Relaxed surfaces of Na2AgP (Cmcm)

Miller indices refer to the conventional cell with roughly a = 8.6 Å, b = 7.0 Å, c = 5.6 Å. A slab's termination, or an adsorbate's site, needn't be the most stable one. Unless it was free, the lattice is the bulk crystal's, which may come from another functional.

A (100) slab (6 Ag, 12 Na and 6 P atoms), relaxed in r2SCAN+rVV10:
24
Lattice="5.5284 0 0 0 7.1277 0 0 0 26.3904" pbc="T T F"
Na 4.146 2.486 7.584
Na 1.382 4.641 7.584
Ag 0 0 8.85
Ag 2.764 0 8.85
P 1.382 2.01 8.874
P 4.146 5.118 8.874
Na 4.146 2.569 10.461
Na 1.382 4.559 10.461
Na 1.382 1 11.667
Na 4.146 6.128 11.667
P 4.146 1.555 13.195
Ag 0 3.564 13.195
Ag 2.764 3.564 13.195
P 1.382 5.572 13.195
Na 1.382 1 14.723
Na 4.146 6.128 14.723
Na 4.146 2.569 15.93
Na 1.382 4.559 15.93
Ag 0 0 17.54
Ag 2.764 0 17.54
P 1.382 2.01 17.517
P 4.146 5.118 17.517
Na 4.146 2.486 18.807
Na 1.382 4.641 18.807

A (110) slab (6 Ag, 12 Na and 6 P atoms), relaxed in r2SCAN+rVV10:
24
Lattice="5.5714 0 0 0 5.5284 0 0 0 30.885" pbc="T T F"
Na 0.359 1.382 7.587
P 3.178 1.382 8.454
Na 2.058 4.146 9.019
Ag 4.542 0.006 9.966
Ag 4.542 2.758 9.966
Na 1.76 1.382 10.997
P 0.294 4.146 11.466
Na 3.083 4.146 12.519
Na 5.026 1.382 12.883
P 2.255 1.382 13.91
Na 0.76 4.146 14.427
Ag 3.547 0 15.442
Ag 3.547 2.764 15.442
Na 0.763 1.382 16.458
P 4.839 4.146 16.975
Na 2.069 4.146 18.002
Na 4.012 1.382 18.366
P 1.23 1.382 19.419
Na 5.335 4.146 19.888
Ag 2.552 2.77 20.919
Ag 2.552 5.523 20.919
Na 5.036 1.382 21.866
P 3.917 4.146 22.431
Na 1.164 4.146 23.298

A (001) slab (12 Ag, 24 Na and 12 P atoms), relaxed in r2SCAN+rVV10:
48
Lattice="5.5714 0 0 2.0241 10.9574 0 0 0 31.4053" pbc="T T F"
Na 3.233 6.45 6.495
P 5.977 7.187 7.09
Na 4.616 9.565 7.619
Ag 1.893 8.552 8.391
Ag 1.17 5.618 8.72
Na 3.822 6.6 9.962
P 3.211 9.668 10.121
Na 5.062 3.287 10.194
Na 2.527 1.266 10.332
P 2.265 4.11 10.296
Na 5.881 8.694 10.637
Ag 5.419 0.241 11.39
Ag 6.536 5.706 11.567
P 4.22 1.721 12.892
Na 3.747 4.694 12.923
Na 2.511 8.182 12.899
Na 1.418 2.797 12.977
P 5.269 7.223 13.014
Na 4.71 10.19 13.079
Ag 5.515 0.178 14.252
Ag 6.552 5.676 14.362
Na 2.735 1.211 15.725
Na 5.058 3.113 15.715
P 2.251 4.135 15.74
Na 3.747 6.69 15.68
Na 6.07 8.591 15.69
P 3.263 9.613 15.665
Ag 5.54 0.197 17.044
Ag 6.527 5.656 17.153
Na 3.698 4.711 18.326
P 4.257 1.745 18.391
Na 2.43 8.276 18.429
Na 1.499 2.703 18.506
P 5.232 7.2 18.514
Na 4.759 10.173 18.483
Ag 5.524 0.227 19.838
Ag 6.431 5.72 20.015
Na 4.869 3.215 20.768
Na 3.539 6.745 21.073
P 3.277 9.588 21.11
Na 6.074 8.766 21.212
P 2.199 4.189 21.284
Na 2.81 1.121 21.443
Ag 0.158 0.139 22.685
Ag 0.881 3.073 23.015
Na 3.604 4.086 23.786
P 4.965 1.709 24.316
Na 2.221 0.972 24.91

A (310) slab (8 Ag, 16 Na and 8 P atoms), relaxed in r2SCAN+rVV10:
32
Lattice="5.5284 0 0 0 11.5173 0 0 0 24.2618" pbc="T T F"
P 1.382 6.814 7.631
Na 1.382 2.253 7.679
Na 1.382 9.474 7.945
Ag 0.005 4.904 8.172
Ag 2.759 4.904 8.172
Na 4.146 7.48 8.516
Na 4.146 0.286 8.678
P 4.146 3.024 8.875
P 1.382 0.12 9.869
Na 1.382 6.855 10.444
Na 1.382 3.139 10.46
Ag 2.769 9.799 10.72
Ag 5.523 9.799 10.72
Na 4.146 4.998 11.05
Na 4.146 1.357 11.356
P 4.146 7.993 11.557
P 1.382 4.993 12.705
Na 1.382 0.112 12.905
Na 1.382 7.988 13.212
Ag 0.005 3.187 13.542
Ag 2.759 3.187 13.542
Na 4.146 6.131 13.818
Na 4.146 9.847 13.802
P 4.146 1.349 14.393
P 1.382 9.962 15.386
Na 1.382 1.183 15.584
Na 1.382 5.506 15.746
Ag 2.769 8.082 16.089
Ag 5.523 8.082 16.089
Na 4.146 3.512 16.317
P 4.146 6.172 16.631
Na 4.146 10.733 16.583
